Relaxed point defects in Mg3TeSe2 (Imm2)

Each is one defect in a periodic cell, named by the atoms that it adds and removes. Nearby atoms may have rearranged, and its site needn't be the most stable one. Unless it was free, the lattice is the bulk crystal's, which may come from another functional.

One Se vacancy (Mg24Se15Te8, charge +2), relaxed in r2SCAN+rVV10:
47
Lattice="8.6304 0 -6.0743 -8.6304 0 -6.0743 0 12.9539 0" pbc="T T T"
Mg -0.032 8.825 -11.922
Te 2.154 0.112 -10.578
Se 2.159 8.789 -10.556
Se -2.253 4.279 -10.45
Se -2.172 8.684 -10.529
Te -2.125 12.866 -10.507
Mg -2.217 6.535 -9.191
Mg -2.157 2.167 -8.991
Mg 2.155 10.799 -8.959
Mg -2.161 10.634 -8.873
Mg 2.16 7.071 -8.767
Mg 2.154 1.819 -8.512
Se -4.295 2.15 -7.53
Se 0.023 10.747 -7.512
Se 4.287 10.746 -7.511
Se -4.338 10.752 -7.514
Se -0.076 2.173 -7.438
Se 4.384 2.173 -7.439
Te -0.074 6.427 -7.446
Te 4.39 6.43 -7.446
Te -4.36 6.528 -7.422
Mg -3.712 4.202 -6.247
Mg 8.024 4.204 -6.248
Mg -4.286 12.919 -6.174
Mg -0.041 12.887 -6.098
Mg 4.35 12.887 -6.098
Mg -0.005 8.776 -5.873
Mg 4.32 8.776 -5.872
Mg 0.07 4.164 -5.826
Mg 4.242 4.166 -5.827
Mg -4.282 8.825 -5.848
Se 2.157 8.647 -4.484
Se -2.143 8.682 -4.455
Te 2.154 0.008 -4.446
Se -2.064 4.279 -4.376
Se 2.156 4.285 -4.4
Te -2.195 12.866 -4.431
Mg -2.097 6.534 -3.115
Mg 2.159 6.491 -3.121
Mg -2.165 2.167 -2.916
Mg 2.155 10.657 -2.882
Mg 2.154 2.266 -2.846
Mg -2.159 10.633 -2.798
Se -0.026 2.15 -1.456
Se 0.018 10.751 -1.44
Te 0.048 6.526 -1.348
Mg -0.035 12.919 -0.102

One Se vacancy (Mg24Se15Te8, charge -2), relaxed in r2SCAN+rVV10:
47
Lattice="8.6304 0 -6.0743 -8.6304 0 -6.0743 0 12.9539 0" pbc="T T T"
Mg -0.039 8.704 -11.95
Mg 0.174 4.524 -11.569
Se -2.272 4.314 -10.526
Se -2.234 8.577 -10.523
Se 2.092 8.643 -10.521
Te -2.124 12.917 -10.469
Te 2.196 12.925 -10.459
Mg 1.787 6.089 -9.644
Mg 2.515 2.635 -9.341
Mg -2.222 6.406 -9.045
Mg -2.107 2.324 -8.923
Mg -2.16 10.605 -8.923
Mg 2.144 10.628 -8.923
Se 0.19 2.285 -7.678
Te 4.101 6.381 -7.707
Se -4.255 2.155 -7.495
Se -4.313 10.737 -7.478
Se 4.315 10.739 -7.473
Se -0.007 10.773 -7.46
Se 4.378 2.136 -7.449
Te -0.006 6.545 -7.418
Te -4.408 6.285 -7.273
Mg 0.052 0.123 -6.251
Mg -4.295 0.002 -6.105
Mg -8.571 0.056 -6.11
Mg 4.326 12.937 -6.086
Mg 4.288 8.612 -5.996
Mg 0.057 4.206 -5.941
Mg 4.284 4.199 -5.94
Mg -4.403 8.702 -5.88
Mg -0.008 8.766 -5.808
Mg -4.498 3.858 -5.436
Se -2.042 4.239 -4.476
Se -2.221 8.733 -4.465
Te 2.134 0.031 -4.399
Te -2.074 0.086 -4.429
Se 2.171 4.286 -4.444
Se 2.2 8.662 -4.433
Mg -2.234 6.458 -3.208
Mg 2.148 6.458 -3.046
Mg -2.162 10.733 -2.858
Mg 2.178 2.331 -2.761
Mg 2.153 10.678 -2.829
Mg -2.057 2.369 -2.727
Te -0.108 6.515 -1.491
Se -0.014 10.784 -1.393
Se 0.09 2.359 -1.214

One Te vacancy (Mg24Se16Te7, charge +2), relaxed in r2SCAN+rVV10:
47
Lattice="8.6304 0 -6.0743 -8.6304 0 -6.0743 0 12.9539 0" pbc="T T T"
Mg -0.024 4.22 -11.956
Mg -0.023 8.731 -11.956
Se 2.157 4.22 -10.561
Se 2.158 8.731 -10.562
Se -2.145 4.321 -10.534
Se -2.144 8.628 -10.534
Te -2.07 12.952 -10.435
Mg 2.158 6.475 -9.295
Mg -2.159 6.474 -9.141
Mg -2.144 2.365 -8.936
Mg -2.143 10.585 -8.937
Mg 2.156 2.793 -8.504
Mg 2.158 10.156 -8.505
Se -4.32 2.23 -7.517
Te -4.336 6.474 -7.472
Te 0.048 6.474 -7.508
Te 4.27 6.473 -7.508
Se -4.32 10.719 -7.518
Se -0.038 2.174 -7.438
Se 4.351 2.174 -7.438
Se -0.037 10.776 -7.439
Se 4.352 10.776 -7.437
Mg -3.917 12.951 -6.48
Mg 0 12.951 -6.044
Mg 4.315 12.952 -6.043
Mg -4.294 4.219 -5.882
Mg -0.033 4.233 -5.853
Mg 4.346 4.233 -5.853
Mg -4.292 8.731 -5.882
Mg -0.031 8.716 -5.854
Mg 4.347 8.715 -5.854
Se -2.173 4.321 -4.459
Se 2.157 4.287 -4.496
Se -2.17 8.629 -4.46
Se 2.158 8.663 -4.496
Te -2.247 12.95 -4.364
Te 2.157 12.951 -4.37
Mg -2.155 6.475 -3.067
Mg 2.159 6.475 -3.14
Mg 2.156 2.319 -2.879
Mg -2.174 2.363 -2.863
Mg -2.173 10.586 -2.862
Mg 2.157 10.63 -2.879
Se 0.003 2.232 -1.443
Te 0.024 6.476 -1.398
Se 0.003 10.72 -1.442
Mg -0.401 0 -0.404

One Te vacancy (Mg24Se16Te7, charge -2), relaxed in r2SCAN+rVV10:
47
Lattice="8.6304 0 -6.0743 -8.6304 0 -6.0743 0 12.9539 0" pbc="T T T"
Mg 0.069 8.798 -11.957
Mg -0.029 4.087 -11.906
Mg 0.487 0.361 -11.673
Te -2.122 0.018 -10.548
Se -2.255 4.188 -10.51
Se 2.122 4.355 -10.522
Se 2.193 8.594 -10.519
Se -2.111 8.653 -10.516
Mg 1.829 1.967 -9.455
Mg 2.494 10.972 -9.428
Mg -2.165 6.426 -9.202
Mg 2.158 6.473 -9.123
Mg -2.097 10.72 -8.932
Mg -2.305 2.174 -8.802
Se 4.12 2.107 -7.69
Se 0.192 10.842 -7.686
Se -0.049 2.195 -7.519
Se 4.372 10.746 -7.5
Se -4.258 10.788 -7.507
Te -4.301 6.496 -7.444
Te -0.023 6.474 -7.424
Te 4.341 6.474 -7.425
Se -4.452 1.992 -7.286
Mg 4.337 0.001 -6.194
Mg -0.021 12.949 -6.195
Mg 4.258 4.069 -5.988
Mg 0.058 8.879 -5.985
Mg -0.016 4.143 -5.855
Mg -4.386 4.156 -5.89
Mg 4.338 8.798 -5.843
Mg -4.287 8.86 -5.828
Mg -4.822 12.601 -5.567
Se -2.202 4.299 -4.457
Te -2.195 12.931 -4.477
Te 2.158 12.952 -4.458
Se 2.167 4.256 -4.438
Se 2.149 8.693 -4.435
Se -2.06 8.761 -4.436
Mg -2.146 6.521 -3.131
Mg 2.156 6.474 -3.088
Mg -2.226 2.234 -2.872
Mg 2.134 2.244 -2.786
Mg 2.184 10.706 -2.783
Mg -2.014 10.776 -2.729
Se -0.065 2.173 -1.454
Te -0.015 6.457 -1.367
Se 0.135 10.958 -1.215

One Te vacancy (Mg24Se16Te7, charge +1, atomic moments summing to 0.2 μB), relaxed in r2SCAN+rVV10:
47
Lattice="8.6304 0 -6.0743 -8.6304 0 -6.0743 0 12.9539 0" pbc="T T T"
Mg -0.02 4.206 -11.952
Mg -0.017 8.743 -11.951
Se 2.156 4.248 -10.556
Se 2.158 8.702 -10.556
Se -2.136 4.307 -10.512
Se -2.132 8.642 -10.51
Te -2.067 12.951 -10.39
Mg 2.158 6.475 -9.271
Mg -2.157 6.475 -9.145
Mg -2.16 2.339 -8.891
Mg -2.155 10.611 -8.89
Mg 2.153 2.843 -8.484
Mg 2.16 10.108 -8.484
Se -4.356 2.263 -7.521
Te -4.323 6.476 -7.457
Te 0.037 6.472 -7.489
Te 4.28 6.478 -7.489
Se -4.352 10.689 -7.522
Se -0.029 2.217 -7.424
Se 4.336 2.22 -7.423
Se -0.023 10.73 -7.424
Se 4.343 10.732 -7.423
Mg -3.559 -0.001 -6.737
Mg 4.405 -0.001 -6.09
Mg -0.093 12.95 -6.089
Mg -4.298 4.207 -5.877
Mg -4.296 8.745 -5.878
Mg -0.037 4.235 -5.825
Mg 4.347 4.24 -5.826
Mg -0.033 8.71 -5.826
Mg 4.351 8.713 -5.825
Se 2.155 4.301 -4.476
Se 2.159 8.649 -4.476
Te 2.157 12.951 -4.471
Se -2.184 4.307 -4.436
Se -2.18 8.642 -4.437
Te -2.253 12.95 -4.312
Mg -2.158 6.475 -3.07
Mg 2.158 6.475 -3.102
Mg 2.156 2.281 -2.903
Mg 2.16 10.668 -2.903
Mg -2.162 2.339 -2.815
Mg -2.157 10.609 -2.815
Se 0.036 2.262 -1.449
Te 0.009 6.475 -1.383
Se 0.04 10.687 -1.448
Mg -0.754 12.951 -0.663

One Mg vacancy (Mg23Se16Te8, charge -2), loosely relaxed in r2SCAN+rVV10:
47
Lattice="8.6304 0 -6.0743 -8.6304 0 -6.0743 0 12.9539 0" pbc="T T T"
Mg -0.001 4.098 -11.988
Mg 0.004 8.856 -11.988
Te 1.993 -0.001 -10.585
Te -1.991 12.951 -10.584
Se -2.156 4.272 -10.499
Se 2.154 4.271 -10.5
Se -2.151 8.681 -10.5
Se 2.158 8.68 -10.499
Mg -2.157 6.476 -9.177
Mg 2.158 6.475 -9.177
Mg -2.178 2.16 -8.955
Mg 2.178 2.159 -8.955
Mg -2.175 10.791 -8.954
Mg 2.181 10.791 -8.955
Se -4.327 2.18 -7.492
Se 0 2.195 -7.49
Se 4.328 2.179 -7.494
Se -4.325 10.771 -7.493
Se 0.003 10.755 -7.489
Se 4.331 10.771 -7.493
Te -4.319 6.476 -7.447
Te 0.001 6.475 -7.443
Te 4.32 6.476 -7.447
Mg -4.438 12.952 -6.067
Mg 0.001 12.952 -6.135
Mg 4.441 12.952 -6.069
Mg -4.333 4.158 -5.871
Mg 0 4.165 -5.865
Mg 4.332 4.156 -5.871
Mg -4.33 8.794 -5.871
Mg 0.003 8.785 -5.866
Mg 4.336 8.793 -5.872
Te -2.184 -0.001 -4.453
Te 2.187 12.951 -4.453
Se -2.166 4.278 -4.444
Se 2.166 4.277 -4.444
Se -2.163 8.672 -4.444
Se 2.17 8.671 -4.445
Mg -2.136 6.475 -3.09
Mg 2.138 6.474 -3.091
Mg -2.078 2.257 -2.789
Mg 2.079 2.255 -2.789
Mg -2.075 10.694 -2.791
Mg 2.082 10.692 -2.791
Se 0.001 2.147 -1.391
Se 0.004 10.805 -1.393
Te 0.001 6.476 -1.344

One Mg vacancy (Mg23Se16Te8, charge -1, atomic moments summing to 0.5 μB), relaxed in r2SCAN+rVV10:
47
Lattice="8.6304 0 -6.0743 -8.6304 0 -6.0743 0 12.9539 0" pbc="T T T"
Mg -0.004 4.097 -12.02
Mg 0.007 8.853 -12.02
Se -2.154 4.256 -10.518
Se 2.148 4.257 -10.519
Se -2.145 8.693 -10.519
Se 2.157 8.696 -10.518
Te -1.786 12.952 -10.525
Te 1.784 12.952 -10.53
Mg -2.161 6.475 -9.202
Mg 2.165 6.476 -9.203
Mg -2.13 2.241 -8.889
Mg 2.123 2.239 -8.894
Mg -2.118 10.708 -8.891
Mg 2.135 10.714 -8.892
Se -4.339 2.176 -7.51
Se 4.332 2.178 -7.514
Te -4.309 6.476 -7.453
Te 0.003 6.476 -7.478
Te 4.311 6.475 -7.452
Se -4.329 10.774 -7.513
Se 4.342 10.773 -7.511
Se -0.002 2.196 -7.41
Se 0.007 10.754 -7.411
Mg 4.542 0 -6.145
Mg -4.539 12.95 -6.142
Mg 0.002 12.952 -6.046
Mg -4.326 4.168 -5.878
Mg 4.319 4.166 -5.877
Mg -4.317 8.784 -5.877
Mg 4.329 8.783 -5.878
Mg -0.001 4.219 -5.846
Mg 0.005 8.733 -5.846
Te -2.295 12.952 -4.463
Te 2.298 12.951 -4.462
Se -2.171 4.292 -4.448
Se 2.167 4.287 -4.444
Se -2.163 8.663 -4.446
Se 2.174 8.659 -4.448
Mg -2.145 6.476 -3.082
Mg 2.148 6.474 -3.082
Mg -2.078 2.274 -2.822
Mg 2.068 2.269 -2.816
Mg -2.066 10.68 -2.818
Mg 2.08 10.676 -2.821
Se -0.008 2.116 -1.405
Te 0.001 6.476 -1.351
Se 0.008 10.834 -1.405

One interstitial Se atom (Mg24Se17Te8, charge -2), relaxed in r2SCAN+rVV10:
49
Lattice="8.6304 0 -6.0743 -8.6304 0 -6.0743 0 12.9539 0" pbc="T T T"
Mg -0.016 4.288 -11.912
Se 1.74 8.703 -10.9
Te 2.165 0.006 -10.53
Se 2.188 4.35 -10.525
Se -2.091 4.229 -10.358
Te -2.096 0.009 -10.316
Mg 2.421 6.704 -9.254
Mg -2.151 6.524 -9.158
Se 4.323 8.599 -9.1
Mg 2.401 10.506 -9.062
Mg 2.193 2.318 -8.913
Mg -2.131 10.576 -8.858
Mg -2.045 2.27 -8.742
Te 0.153 6.434 -7.62
Se 0.175 10.796 -7.649
Se -4.313 2.207 -7.482
Se 4.315 2.144 -7.428
Se 0.109 2.192 -7.359
Te -4.312 6.525 -7.425
Se -4.315 10.715 -7.438
Te 4.319 6.015 -7.151
Se 4.311 11.12 -7.248
Mg 4.317 8.699 -6.222
Mg -4.315 12.947 -6.163
Mg 0.351 8.756 -6.12
Mg 8.288 8.755 -6.113
Mg 0.057 12.864 -6.117
Mg -4.313 4.217 -5.887
Mg 4.314 0.158 -5.84
Mg 0.02 4.287 -5.838
Mg -4.311 8.774 -5.66
Mg 4.315 3.917 -5.569
Se -1.731 8.703 -4.833
Te -2.166 0.005 -4.454
Se -2.183 4.351 -4.451
Se 2.322 8.665 -4.498
Se 6.314 8.665 -4.497
Se 2.092 4.227 -4.281
Te 2.095 0.012 -4.24
Mg -2.411 6.706 -3.183
Mg 2.157 6.524 -3.086
Mg -2.398 10.505 -2.988
Mg -2.194 2.32 -2.838
Mg 2.131 10.577 -2.785
Mg 2.046 2.271 -2.662
Se -0.173 10.793 -1.571
Te -0.146 6.438 -1.545
Se -0.11 2.193 -1.284
Mg -0.058 12.863 -0.043

One interstitial Se atom (Mg24Se17Te8, charge -1, atomic moments summing to 0.6 μB), loosely relaxed in r2SCAN+rVV10:
49
Lattice="8.6304 0 -6.0743 -8.6304 0 -6.0743 0 12.9539 0" pbc="T T T"
Mg -0.022 4.277 -11.935
Se 1.867 8.771 -10.822
Te 2.172 0.045 -10.531
Se 2.177 4.341 -10.55
Te -2.132 0.02 -10.393
Se -2.076 4.243 -10.358
Mg 2.304 6.614 -9.262
Mg -2.151 6.538 -9.169
Mg 2.297 10.602 -9.023
Mg 2.189 2.337 -8.915
Se 4.331 8.195 -8.858
Mg -2.166 10.622 -8.899
Mg -2.052 2.257 -8.766
Te 0.108 6.492 -7.564
Se 0.102 10.836 -7.633
Se -4.312 2.206 -7.5
Se -4.315 10.727 -7.453
Se 0.1 2.207 -7.39
Se 4.317 2.164 -7.439
Te -4.315 6.525 -7.446
Se 4.308 11.019 -7.377
Te 4.303 5.907 -7.122
Mg -4.312 0.001 -6.168
Mg 4.314 8.655 -6.141
Mg 0.25 8.829 -6.08
Mg 8.391 8.827 -6.07
Mg 0.037 12.914 -6.115
Mg 4.313 0.096 -5.976
Mg -4.313 4.217 -5.906
Mg 0.027 4.277 -5.862
Mg -4.311 8.754 -5.727
Mg 4.319 3.783 -5.448
Se -1.855 8.772 -4.758
Te -2.169 0.033 -4.451
Se -2.172 4.338 -4.477
Se 2.271 8.68 -4.514
Se 6.362 8.68 -4.517
Te 2.132 0.023 -4.314
Se 2.081 4.242 -4.284
Mg -2.29 6.612 -3.197
Mg 2.152 6.537 -3.096
Mg -2.302 10.588 -2.943
Mg -2.185 2.333 -2.842
Mg 2.164 10.623 -2.824
Mg 2.055 2.259 -2.688
Se -0.104 10.831 -1.554
Te -0.106 6.493 -1.486
Se -0.098 2.209 -1.315
Mg -0.036 12.914 -0.044

One interstitial Te atom (Mg24Se16Te9, charge -2), loosely relaxed in r2SCAN+rVV10:
49
Lattice="8.6304 0 -6.0743 -8.6304 0 -6.0743 0 12.9539 0" pbc="T T T"
Mg -0.035 4.246 -11.926
Te 2.166 0.023 -10.564
Se 2.18 4.299 -10.562
Se -2.081 4.188 -10.354
Te -2.09 12.952 -10.315
Mg 2.341 6.609 -9.301
Mg -2.149 6.486 -9.179
Te 4.333 8.568 -9.088
Mg 2.341 10.569 -9.095
Mg 2.206 2.304 -8.913
Mg -2.122 10.564 -8.875
Mg -2.035 2.244 -8.735
Se 0.169 10.798 -7.663
Te 0.141 6.394 -7.623
Se -4.313 2.192 -7.5
Te -4.312 6.486 -7.457
Se -4.315 10.728 -7.486
Se 4.314 2.118 -7.432
Se 0.127 2.164 -7.374
Se 4.307 11.138 -7.222
Te 4.318 5.942 -7.115
Mg 0.392 8.739 -6.166
Mg 4.318 8.676 -6.156
Mg 8.255 8.736 -6.153
Mg -4.313 12.937 -6.185
Mg 0.07 12.852 -6.125
Mg -4.312 4.198 -5.906
Mg 0.041 4.243 -5.853
Mg 4.312 0.159 -5.822
Mg -4.31 8.769 -5.782
Mg 4.312 3.864 -5.541
Se -6.925 8.696 -4.876
Se -1.691 8.704 -4.892
Te -2.164 0.026 -4.487
Se -2.173 4.3 -4.489
Se 2.312 8.641 -4.489
Se 6.325 8.641 -4.488
Se 2.081 4.186 -4.273
Te 2.086 0.002 -4.239
Mg -2.314 6.619 -3.248
Mg 2.156 6.487 -3.105
Mg -2.33 10.573 -3.021
Mg -2.205 2.309 -2.835
Mg 2.123 10.566 -2.804
Mg 2.036 2.244 -2.653
Se -0.162 10.793 -1.58
Te -0.132 6.399 -1.548
Se -0.127 2.166 -1.295
Mg -0.07 12.852 -0.048

One interstitial Te atom (Mg24Se16Te9, charge -1, atomic moments summing to 0.6 μB), loosely relaxed in r2SCAN+rVV10:
49
Lattice="8.6304 0 -6.0743 -8.6304 0 -6.0743 0 12.9539 0" pbc="T T T"
Mg -0.042 4.228 -11.953
Te 2.178 0.021 -10.559
Se 2.167 4.278 -10.586
Te -2.118 0.005 -10.375
Se -2.069 4.211 -10.356
Mg 2.21 6.551 -9.353
Mg -2.152 6.501 -9.176
Mg 2.32 10.59 -9.053
Mg 2.2 2.296 -8.922
Te 4.347 8.253 -8.882
Mg -2.14 10.608 -8.891
Mg -2.04 2.236 -8.759
Se 0.138 10.825 -7.663
Te 0.106 6.441 -7.58
Se -4.312 2.187 -7.521
Te -4.312 6.485 -7.462
Se -4.316 10.722 -7.491
Se 0.119 2.165 -7.402
Se 4.316 2.171 -7.436
Se 4.308 11.087 -7.323
Te 4.293 5.886 -7.097
Mg -4.312 12.937 -6.196
Mg 0.308 8.801 -6.145
Mg 8.34 8.797 -6.128
Mg 0.049 12.879 -6.121
Mg 4.314 8.719 -6.032
Mg 4.312 0.142 -5.923
Mg -4.313 4.184 -5.921
Mg 0.051 4.225 -5.883
Mg -4.31 8.745 -5.804
Mg 4.318 3.787 -5.436
Se -1.801 8.771 -4.854
Se -6.811 8.754 -4.831
Te -2.174 0.02 -4.479
Se -2.158 4.276 -4.516
Se 2.252 8.66 -4.488
Se 6.381 8.659 -4.491
Te 2.115 0.011 -4.297
Se 2.073 4.21 -4.279
Mg -2.174 6.559 -3.312
Mg 2.156 6.5 -3.102
Mg -2.313 10.59 -2.975
Mg -2.197 2.298 -2.845
Mg 2.14 10.611 -2.818
Mg 2.042 2.239 -2.678
Se -0.133 10.818 -1.577
Te -0.104 6.442 -1.503
Se -0.117 2.169 -1.323
Mg -0.049 12.881 -0.046

One interstitial Mg atom (Mg25Se16Te8, charge +1, atomic moments summing to 0.2 μB), relaxed in r2SCAN+rVV10:
49
Lattice="8.6304 0 -6.0743 -8.6304 0 -6.0743 0 12.9539 0" pbc="T T T"
Mg 0.031 4.215 -11.918
Mg 0.034 8.736 -11.919
Se 2.173 4.238 -10.471
Se -2.146 4.333 -10.546
Se -2.141 8.614 -10.546
Se 2.177 8.709 -10.473
Te -2.158 12.952 -10.494
Mg 2.185 6.474 -9.197
Mg -2.161 6.473 -9.137
Mg 0.116 -0.001 -8.906
Mg -2.261 2.412 -8.926
Mg -2.257 10.538 -8.93
Mg 2.294 2.275 -8.813
Mg 2.297 10.672 -8.817
Se -0.059 2.186 -7.506
Te -4.327 6.471 -7.454
Te 0.03 6.477 -7.485
Te 4.318 6.475 -7.472
Se -0.054 10.765 -7.51
Se 4.428 2.232 -7.445
Se -4.305 2.257 -7.441
Se -4.3 10.683 -7.443
Se 4.43 10.717 -7.444
Mg -4.191 12.946 -6.293
Mg 4.004 12.951 -6.309
Mg 4.325 4.236 -5.863
Mg -0.014 4.26 -5.854
Mg -0.007 8.693 -5.853
Mg 4.329 8.713 -5.863
Mg 0.24 12.952 -5.923
Mg -4.3 4.235 -5.817
Mg -4.295 8.705 -5.818
Te -2.11 -0.001 -4.454
Se 2.154 4.268 -4.466
Se 2.158 8.679 -4.464
Te -6.378 12.952 -4.529
Se -2.135 4.306 -4.432
Se -2.129 8.644 -4.433
Te 2.292 12.95 -4.17
Mg 2.166 6.473 -3.126
Mg -2.115 6.475 -3.041
Mg -2.11 2.294 -2.86
Mg -2.108 10.656 -2.86
Mg 2.163 2.358 -2.754
Mg 2.165 10.588 -2.752
Se -0.004 2.234 -1.391
Te 0.057 6.475 -1.363
Se -0.003 10.718 -1.391
Mg 0.045 -0.001 -0.193

Se in place of one Mg atom (Mg23Se17Te8, charge -2), loosely relaxed in r2SCAN+rVV10:
48
Lattice="8.6304 0 -6.0743 -8.6304 0 -6.0743 0 12.9539 0" pbc="T T T"
Mg 0.011 8.738 -11.996
Se 2.166 4.35 -10.555
Te 2.055 0.053 -10.484
Se -2.14 8.672 -10.489
Se 2.139 8.716 -10.47
Se -2.293 4.276 -10.429
Te -2.245 12.873 -10.386
Mg -2.117 6.449 -9.17
Mg 2.205 6.444 -9.2
Mg 2.105 2.414 -8.978
Mg -2.124 2.294 -8.898
Mg 2.118 10.734 -8.895
Mg -2.201 10.616 -8.826
Se 4.199 2.224 -7.501
Te 4.366 6.568 -7.478
Se 4.319 10.764 -7.513
Se -4.197 2.235 -7.374
Se 0.005 2.224 -7.44
Te -4.252 6.515 -7.415
Te 0.048 6.496 -7.436
Se -4.378 10.759 -7.424
Se -0.026 10.799 -7.421
Se 7.85 2.83 -6.465
Mg 4.377 0.026 -6.211
Mg -4.407 0.016 -6.098
Mg -0.06 0.059 -6.051
Mg 8.492 0.259 -6.107
Mg 4.365 4.258 -5.924
Mg 0.005 4.214 -5.811
Mg -4.332 8.759 -5.803
Mg 0.033 8.766 -5.849
Mg 4.336 8.799 -5.839
Mg -4.299 4.256 -5.733
Se 2.218 4.447 -4.502
Te 2.24 12.935 -4.518
Te -2.27 0.067 -4.385
Se -2.104 4.334 -4.353
Se -2.127 8.706 -4.435
Se 2.178 8.741 -4.404
Mg 2.586 2.42 -3.024
Mg -1.996 6.541 -2.997
Mg 2.145 6.562 -2.989
Mg -2.125 10.719 -2.839
Mg 2.082 10.752 -2.78
Mg -2.109 2.407 -2.606
Se 0.394 1.595 -2.198
Te 0.074 6.437 -1.275
Se -0.052 10.842 -1.318

Se in place of one Mg atom (Mg23Se17Te8, charge -4), loosely relaxed in r2SCAN+rVV10:
48
Lattice="8.6304 0 -6.0743 -8.6304 0 -6.0743 0 12.9539 0" pbc="T T T"
Mg 0.001 8.656 -12.068
Se -2.114 8.623 -10.569
Se 2.111 8.62 -10.568
Te 2.148 12.945 -10.563
Te -2.132 12.952 -10.566
Mg -1.889 6.215 -9.314
Mg 1.876 6.194 -9.334
Mg 1.887 2.516 -9.162
Mg -1.906 2.51 -9.143
Se -0.012 4.35 -9.083
Mg -2.121 10.644 -8.966
Mg 2.131 10.64 -8.96
Se -4.156 2.163 -7.7
Se 4.156 2.166 -7.717
Te -4.172 6.536 -7.67
Te 4.164 6.53 -7.687
Se 0.004 10.819 -7.475
Se -4.213 10.764 -7.406
Se 4.228 10.761 -7.407
Se 0.005 1.775 -7.314
Te -0.002 6.998 -7.225
Mg -0.01 4.256 -6.381
Mg -4.287 0.113 -6.179
Mg 4.301 0.119 -6.188
Mg -3.952 4.205 -6.127
Mg 3.926 4.202 -6.149
Mg -4.326 8.648 -5.881
Mg 4.326 8.638 -5.889
Mg 0.008 12.789 -5.872
Mg 0.001 9.048 -5.606
Se -5.954 4.279 -4.777
Se 5.884 4.299 -4.723
Se -1.937 4.294 -4.57
Se 1.918 4.294 -4.575
Se -2.234 8.73 -4.336
Se 2.24 8.722 -4.338
Te -2.245 12.928 -4.309
Te 2.262 12.927 -4.312
Mg -2.089 6.416 -3.093
Mg 2.09 6.413 -3.091
Mg -2.111 2.39 -2.819
Mg 2.118 2.389 -2.825
Mg -2.238 10.682 -2.716
Mg 2.259 10.677 -2.722
Se 0.005 2.226 -1.434
Se 0.011 10.753 -1.438
Te 0 6.328 -1.338
Mg 0.01 0.076 -0.167

Se in place of one Mg atom (Mg23Se17Te8, charge -1, atomic moments summing to 0.6 μB), relaxed in r2SCAN+rVV10:
48
Lattice="8.6304 0 -6.0743 -8.6304 0 -6.0743 0 12.9539 0" pbc="T T T"
Mg 0.015 8.652 -11.93
Se 2.179 4.327 -10.565
Te 2.159 0.013 -10.477
Te -2.129 0.077 -10.537
Se -2.146 8.749 -10.5
Se 2.159 8.698 -10.486
Se -2.412 4.431 -10.377
Mg 2.208 6.427 -9.218
Mg -2.146 6.6 -9.098
Mg 2.131 2.394 -8.991
Mg -2.1 2.373 -8.925
Mg 2.147 10.7 -8.882
Mg -2.137 10.76 -8.904
Se 0.021 2.219 -7.477
Se 4.209 2.188 -7.478
Te 4.346 6.519 -7.47
Se 4.33 10.743 -7.489
Se -4.293 10.791 -7.466
Se -4.197 2.222 -7.431
Te -4.301 6.521 -7.396
Te 0.054 6.507 -7.447
Se -0.004 10.82 -7.436
Se 7.741 3.44 -6.384
Mg 4.333 12.948 -6.179
Mg -4.303 0.025 -6.102
Mg -0.027 0.067 -6.06
Mg -0.016 4.209 -5.86
Mg 4.281 4.224 -5.917
Mg 0.022 8.779 -5.861
Mg -4.309 4.225 -5.773
Mg -4.315 8.795 -5.83
Mg 4.323 8.757 -5.85
Se 2.147 4.322 -4.469
Te -2.195 0.099 -4.353
Se -2.121 4.323 -4.401
Se 2.169 8.648 -4.411
Se -2.131 8.699 -4.438
Te 2.219 12.91 -4.441
Mg -2.08 6.513 -3.053
Mg 2.162 6.451 -3.027
Mg 2.444 2.314 -2.935
Mg -2.141 10.718 -2.855
Mg 2.176 10.655 -2.811
Mg -2.155 2.471 -2.608
Se 0.22 1.753 -1.839
Se 0.009 10.651 -1.403
Te 0.023 6.33 -1.303
Mg 0.058 12.859 -0.073

Se in place of one Mg atom (Mg23Se17Te8, charge -3, atomic moments summing to 0.6 μB), loosely relaxed in r2SCAN+rVV10:
48
Lattice="8.6304 0 -6.0743 -8.6304 0 -6.0743 0 12.9539 0" pbc="T T T"
Mg -0.001 8.646 -12.098
Te -2.123 0.007 -10.565
Se -2.122 8.641 -10.586
Se 2.112 8.638 -10.585
Te 2.122 12.932 -10.567
Mg 1.931 6.257 -9.394
Mg -1.998 6.328 -9.285
Mg 1.919 2.48 -9.162
Se -0.172 4.5 -9.224
Mg -1.975 2.449 -9.053
Mg 2.123 10.643 -8.962
Mg -2.125 10.658 -8.971
Se 4.192 2.136 -7.723
Te 4.199 6.528 -7.683
Se -4.194 2.142 -7.642
Te -4.213 6.533 -7.597
Se 0 10.777 -7.462
Se 0.044 1.875 -7.365
Se -4.219 10.765 -7.422
Se 4.234 10.759 -7.432
Te 0.067 6.916 -7.252
Mg -0.004 4.249 -6.257
Mg 4.309 0.095 -6.176
Mg 4.009 4.183 -6.216
Mg -4.301 0.078 -6.146
Mg -3.99 4.188 -6.097
Mg -4.314 8.685 -5.871
Mg 4.316 8.658 -5.9
Mg 0.029 12.825 -5.935
Mg 0.036 9.002 -5.594
Se -5.988 4.259 -4.726
Se -1.962 4.293 -4.559
Se 2.014 4.292 -4.587
Se 5.838 4.265 -4.598
Se -2.202 8.704 -4.357
Se 2.249 8.7 -4.326
Te -2.201 12.937 -4.346
Te 2.245 12.944 -4.332
Mg -2.063 6.423 -3.085
Mg 2.088 6.403 -3.076
Mg -2.085 2.362 -2.832
Mg 2.114 2.383 -2.822
Mg -2.237 10.681 -2.752
Mg 2.253 10.687 -2.736
Se 0.002 10.745 -1.456
Se 0.007 2.25 -1.417
Te 0.001 6.297 -1.322
Mg 0.003 0.068 -0.199
